Relaxed structures from a DFT study of C2H6 adsorbed on Si(100)-(2×1), with one H on each dimer atom

They can include metastable forms and reference structures, such as a clean host or a free molecule. Learned potentials proposed many of the starting structures, and made any amorphous part.

A slab (C2H30Si56), relaxed in r2SCAN+rVV10 with the first 32 atoms held:
88
Lattice="10.8715 0 0 0 10.8715 0 0 0 31" pbc="T T F"
H 0.806 0.806 5.006
H 6.239 0.804 5
H 1.912 1.912 5.006
H 7.35 1.914 5
H 3.524 3.524 5.006
H 8.957 3.522 5
H 4.63 4.63 5.006
H 10.068 4.632 5
H 0.804 6.239 5
H 6.242 6.242 5.006
H 7.348 7.348 5.006
H 1.914 7.35 5
H 3.522 8.957 5
H 8.959 8.959 5.006
H 4.632 10.068 5
H 10.066 10.066 5.006
Si 0 0 5.928
Si 5.436 0 5.928
Si 2.718 2.718 5.928
Si 8.154 2.718 5.928
Si 0 5.436 5.928
Si 5.436 5.436 5.928
Si 2.718 8.154 5.928
Si 8.154 8.154 5.928
Si 4.077 1.359 7.287
Si 9.513 1.359 7.287
Si 1.359 4.077 7.287
Si 6.795 4.077 7.287
Si 4.077 6.795 7.287
Si 9.513 6.795 7.287
Si 1.359 9.513 7.287
Si 6.795 9.513 7.287
Si 8.131 0.025 8.644
Si 5.46 2.695 8.643
Si 10.848 2.741 8.644
Si 8.177 5.412 8.643
Si 2.695 5.459 8.644
Si 0.024 8.131 8.644
Si 5.413 8.176 8.644
Si 2.74 10.849 8.644
Si 1.358 1.359 9.918
Si 4.079 4.077 9.917
Si 6.795 6.792 9.917
Si 9.513 9.514 9.917
Si 6.797 1.362 10.085
Si 9.512 4.076 10.086
Si 1.358 6.794 10.084
Si 4.077 9.513 10.083
Si 10.87 0.002 11.236
Si 2.719 2.718 11.23
Si 5.438 5.434 11.236
Si 8.154 8.153 11.228
Si 5.437 0.002 11.481
Si 8.154 2.719 11.493
Si -0.001 5.435 11.485
Si 2.717 8.153 11.483
Si 9.59 1.283 12.735
Si 4.002 1.436 12.721
Si 1.437 3.999 12.722
Si 6.719 4.154 12.736
Si 4.152 6.718 12.724
Si 9.435 6.872 12.723
Si 6.872 9.436 12.717
Si 1.282 9.588 12.724
Si 2.217 0.504 13.94
Si 0.518 2.208 13.944
Si 4.924 3.224 13.946
Si 3.223 4.929 13.943
Si 7.643 5.953 13.945
Si 5.94 7.653 13.939
Si 10.364 8.659 13.943
Si 8.659 10.358 13.942
H 2.595 0.128 15.335
H 0.167 2.587 15.343
H 5.287 2.84 15.342
H 2.843 5.306 15.337
H 8.018 5.599 15.344
H 5.564 8.034 15.333
H 10.74 8.281 15.338
H 8.268 10.719 15.335
H 8.15 2.526 15.604
H 9.11 3.663 16.544
C 8.347 2.886 16.618
H 7.431 3.357 16.979
H 9.701 1.277 17.16
C 8.794 1.756 17.534
H 8.026 0.985 17.619
H 9.006 2.124 18.539

A slab (C2H30Si56), relaxed in r2SCAN+rVV10 with the first 32 atoms held:
88
Lattice="10.8715 0 0 0 10.8715 0 0 0 31" pbc="T T F"
H 0.806 0.806 5.006
H 6.239 0.804 5
H 1.912 1.912 5.006
H 7.35 1.914 5
H 3.524 3.524 5.006
H 8.957 3.522 5
H 4.63 4.63 5.006
H 10.068 4.632 5
H 0.804 6.239 5
H 6.242 6.242 5.006
H 7.348 7.348 5.006
H 1.914 7.35 5
H 3.522 8.957 5
H 8.959 8.959 5.006
H 4.632 10.068 5
H 10.066 10.066 5.006
Si 0 0 5.928
Si 5.436 0 5.928
Si 2.718 2.718 5.928
Si 8.154 2.718 5.928
Si 0 5.436 5.928
Si 5.436 5.436 5.928
Si 2.718 8.154 5.928
Si 8.154 8.154 5.928
Si 4.077 1.359 7.287
Si 9.513 1.359 7.287
Si 1.359 4.077 7.287
Si 6.795 4.077 7.287
Si 4.077 6.795 7.287
Si 9.513 6.795 7.287
Si 1.359 9.513 7.287
Si 6.795 9.513 7.287
Si 8.131 0.024 8.644
Si 5.458 2.696 8.644
Si 10.848 2.741 8.643
Si 8.176 5.413 8.643
Si 2.695 5.46 8.644
Si 0.025 8.131 8.644
Si 5.411 8.178 8.643
Si 2.741 10.848 8.643
Si 1.359 1.359 9.916
Si 4.077 4.079 9.919
Si 6.792 6.794 9.917
Si 9.514 9.513 9.916
Si 6.794 1.36 10.084
Si 9.513 4.078 10.083
Si 1.36 6.796 10.086
Si 4.075 9.511 10.085
Si 0.001 0.001 11.234
Si 2.718 2.718 11.231
Si 5.433 5.439 11.238
Si 8.153 8.154 11.227
Si 5.434 0 11.483
Si 8.153 2.72 11.483
Si 0.001 5.437 11.484
Si 2.718 8.154 11.492
Si 9.589 1.285 12.723
Si 3.998 1.435 12.723
Si 1.437 4.001 12.722
Si 6.718 4.154 12.725
Si 4.152 6.72 12.738
Si 9.434 6.872 12.721
Si 6.871 9.436 12.718
Si 1.281 9.591 12.731
Si 2.209 0.512 13.946
Si 0.506 2.214 13.942
Si 4.93 3.222 13.942
Si 3.225 4.922 13.946
Si 7.648 5.944 13.943
Si 5.95 7.65 13.944
Si 10.354 8.665 13.939
Si 8.655 10.369 13.938
H 2.588 0.143 15.342
H 0.128 2.595 15.336
H 5.307 2.843 15.336
H 2.841 5.278 15.343
H 8.029 5.568 15.337
H 5.594 8.042 15.339
H 10.715 8.285 15.335
H 8.276 10.744 15.333
H 2.387 8.036 15.675
H 3.629 7.404 16.748
C 2.684 7.949 16.724
H 2.876 8.959 17.094
H 1.416 6.243 17.167
C 1.617 7.247 17.55
H 0.674 7.797 17.538
H 1.925 7.146 18.592

A slab (C2H30Si56), relaxed in r2SCAN+rVV10 with the first 32 atoms held:
88
Lattice="10.8715 0 0 0 10.8715 0 0 0 31" pbc="T T F"
H 0.806 0.806 5.006
H 6.239 0.804 5
H 1.912 1.912 5.006
H 7.35 1.914 5
H 3.524 3.524 5.006
H 8.957 3.522 5
H 4.63 4.63 5.006
H 10.068 4.632 5
H 0.804 6.239 5
H 6.242 6.242 5.006
H 7.348 7.348 5.006
H 1.914 7.35 5
H 3.522 8.957 5
H 8.959 8.959 5.006
H 4.632 10.068 5
H 10.066 10.066 5.006
Si 0 0 5.928
Si 5.436 0 5.928
Si 2.718 2.718 5.928
Si 8.154 2.718 5.928
Si 0 5.436 5.928
Si 5.436 5.436 5.928
Si 2.718 8.154 5.928
Si 8.154 8.154 5.928
Si 4.077 1.359 7.287
Si 9.513 1.359 7.287
Si 1.359 4.077 7.287
Si 6.795 4.077 7.287
Si 4.077 6.795 7.287
Si 9.513 6.795 7.287
Si 1.359 9.513 7.287
Si 6.795 9.513 7.287
Si 8.131 0.024 8.644
Si 5.46 2.695 8.643
Si 10.848 2.741 8.644
Si 8.177 5.412 8.643
Si 2.695 5.459 8.644
Si 0.024 8.131 8.644
Si 5.413 8.177 8.644
Si 2.74 10.849 8.644
Si 1.358 1.359 9.918
Si 4.079 4.077 9.917
Si 6.795 6.793 9.917
Si 9.513 9.514 9.918
Si 6.796 1.36 10.086
Si 9.512 4.076 10.086
Si 1.359 6.795 10.084
Si 4.077 9.513 10.084
Si 10.87 0.002 11.236
Si 2.72 2.718 11.23
Si 5.437 5.435 11.235
Si 8.154 8.152 11.229
Si 5.436 0.001 11.484
Si 8.154 2.719 11.49
Si -0.001 5.436 11.484
Si 2.717 8.155 11.485
Si 9.588 1.283 12.734
Si 4 1.437 12.724
Si 1.437 4.001 12.72
Si 6.718 4.154 12.732
Si 4.153 6.718 12.725
Si 9.435 6.872 12.724
Si 6.871 9.435 12.719
Si 1.282 9.59 12.726
Si 2.212 0.509 13.944
Si 0.512 2.214 13.943
Si 4.925 3.226 13.946
Si 3.224 4.929 13.943
Si 7.645 5.948 13.945
Si 5.942 7.649 13.941
Si 10.364 8.659 13.944
Si 8.659 10.358 13.942
H 2.59 0.133 15.339
H 0.152 2.605 15.337
H 5.294 2.845 15.341
H 2.842 5.305 15.337
H 8.02 5.581 15.342
H 5.565 8.031 15.335
H 10.74 8.281 15.339
H 8.268 10.72 15.336
H 8.382 2.408 15.762
C 8.326 2.684 16.819
H 8.72 3.698 16.911
H 7.27 2.714 17.092
H 10.153 1.67 17.415
H 8.702 0.694 17.61
C 9.098 1.707 17.694
H 9.047 1.996 18.745
